Relaxed surfaces of V2MoO8 (Pmn21)

Miller indices refer to the conventional cell with roughly a = 18.9 Å, b = 4.1 Å, c = 3.7 Å. A slab's termination, or an adsorbate's site, needn't be the most stable one. Unless it was free, the lattice is the bulk crystal's, which may come from another functional.

A (010) slab (6 Mo, 48 O and 12 V atoms), relaxed in r2SCAN+rVV10:
66
Lattice="3.6625 0 0 0 18.821 0 0 0 26.9343" pbc="T T F"
O 3.429 0 7.158
O 0.023 3.642 7.232
O 0.023 15.179 7.232
Mo 3.436 0 8.819
V 0.021 3.603 8.792
V 0.021 15.218 8.792
O 3.647 1.889 9.177
O 1.851 4.023 9.214
O 1.852 7.592 9.216
O 3.592 9.41 9.197
O 1.852 11.229 9.216
O 1.851 14.798 9.214
O 3.647 16.932 9.177
O 1.702 0 9.273
O 0.021 5.577 9.323
O 0.021 13.244 9.323
Mo 1.646 9.41 9.697
V 1.854 5.874 9.765
V 1.854 12.947 9.765
O 3.462 0 11.348
O 1.855 5.943 11.34
O 1.855 12.878 11.34
O 0.026 3.586 11.416
O 1.66 9.41 11.382
O 0.026 15.235 11.416
Mo 3.443 0 13.032
V 0.026 3.577 12.993
V 0.026 15.244 12.993
O 0.007 1.852 13.386
O 1.855 3.927 13.407
O 1.855 14.894 13.407
O 0.007 16.969 13.386
O 1.723 0 13.479
O 0.023 5.483 13.527
O 1.839 7.558 13.548
O 3.554 9.41 13.455
O 1.839 11.263 13.548
O 0.023 13.338 13.527
V 1.857 5.834 13.942
Mo 1.612 9.41 13.902
V 1.857 12.987 13.942
O 1.857 5.824 15.518
O 1.857 12.997 15.518
O 3.491 0 15.552
O 0.024 3.467 15.594
O 1.63 9.41 15.587
O 0.024 15.354 15.594
Mo 3.477 0 17.237
V 0.023 3.536 17.169
V 0.023 15.285 17.169
O 1.852 3.833 17.611
O 1.852 14.988 17.611
O 1.761 0 17.738
O 0.02 1.819 17.718
O 0.019 5.388 17.72
O 3.533 9.41 17.662
O 0.019 13.433 17.72
O 0.02 17.002 17.718
O 1.816 7.521 17.757
O 1.816 11.3 17.757
V 1.852 5.807 18.143
Mo 1.604 9.41 18.115
V 1.852 13.014 18.143
O 1.854 5.769 19.703
O 1.854 13.052 19.703
O 1.597 9.41 19.776

A (010) slab (10 Mo, 80 O and 20 V atoms), relaxed in r2SCAN+rVV10 with the first 40 atoms held:
110
Lattice="3.6625 0 0 0 18.821 0 0 0 35.1765" pbc="T T F"
O 1.715 0 13.519
O 0.023 5.488 13.505
O 0.023 13.332 13.505
Mo 1.603 9.41 13.827
V 1.859 5.842 13.904
V 1.859 12.979 13.904
O 3.472 0 15.532
O 1.859 5.864 15.483
O 1.641 9.41 15.523
O 1.859 12.957 15.483
O 0.028 3.546 15.573
O 0.028 15.275 15.573
Mo 3.434 0 17.228
V 0.027 3.568 17.152
V 0.027 15.252 17.152
O 3.546 9.41 17.536
O 1.715 0 17.641
O 0.004 1.851 17.566
O 1.855 3.922 17.55
O 0.023 5.488 17.626
O 1.836 7.56 17.611
O 1.836 11.261 17.611
O 0.023 13.332 17.626
O 1.855 14.899 17.55
O 0.004 16.97 17.566
Mo 1.603 9.41 17.948
V 1.859 5.842 18.025
V 1.859 12.979 18.025
O 1.859 5.864 19.604
O 1.641 9.41 19.644
O 1.859 12.957 19.604
O 3.472 0 19.653
O 0.028 3.546 19.694
O 0.028 15.275 19.694
Mo 3.434 0 21.349
V 0.027 3.568 21.273
V 0.027 15.252 21.273
O 1.855 3.922 21.671
O 3.546 9.41 21.657
O 1.855 14.899 21.671
O 3.418 0 7.199
O 0.025 3.617 7.242
O 0.025 15.204 7.242
V 0.023 3.596 8.802
V 0.023 15.225 8.802
Mo 3.428 0 8.861
O 3.648 1.889 9.206
O 1.853 4.021 9.217
O 1.855 7.592 9.194
O 3.593 9.41 9.159
O 1.855 11.229 9.194
O 1.853 14.8 9.217
O 3.648 16.932 9.206
O 1.697 0 9.317
O 0.023 5.578 9.312
O 0.023 13.243 9.312
Mo 1.642 9.41 9.664
V 1.856 5.873 9.751
V 1.856 12.948 9.751
O 1.856 5.944 11.326
O 1.856 12.877 11.326
O 3.456 0 11.397
O 0.027 3.574 11.419
O 1.656 9.41 11.351
O 0.027 15.247 11.419
V 0.027 3.573 12.998
V 0.027 15.248 12.998
Mo 3.434 0 13.085
O 0.005 1.861 13.411
O 1.855 3.937 13.401
O 3.549 9.41 13.393
O 1.855 14.884 13.401
O 0.005 16.96 13.411
O 1.837 7.565 13.485
O 1.837 11.256 13.485
O 0.006 1.846 21.691
O 0.006 16.975 21.691
O 1.718 0 21.784
O 0.023 5.474 21.776
O 1.836 7.55 21.766
O 1.836 11.271 21.766
O 0.023 13.347 21.776
Mo 1.603 9.41 22.092
V 1.858 5.837 22.179
V 1.858 12.984 22.179
O 3.487 0 23.825
O 1.858 5.837 23.757
O 1.625 9.41 23.779
O 1.858 12.984 23.757
O 0.025 3.467 23.851
O 0.025 15.354 23.851
V 0.024 3.537 25.425
V 0.024 15.284 25.425
Mo 3.473 0 25.512
O 1.855 3.833 25.865
O 3.528 9.41 25.86
O 1.855 14.988 25.865
O 1.762 0 26.017
O 0.023 1.819 25.982
O 0.022 5.389 25.96
O 1.816 7.522 25.97
O 1.816 11.299 25.97
O 0.022 13.432 25.96
O 0.023 17.002 25.982
Mo 1.597 9.41 26.316
V 1.854 5.815 26.374
V 1.854 13.006 26.374
O 1.857 5.793 27.935
O 1.857 13.028 27.935
O 1.587 9.41 27.977
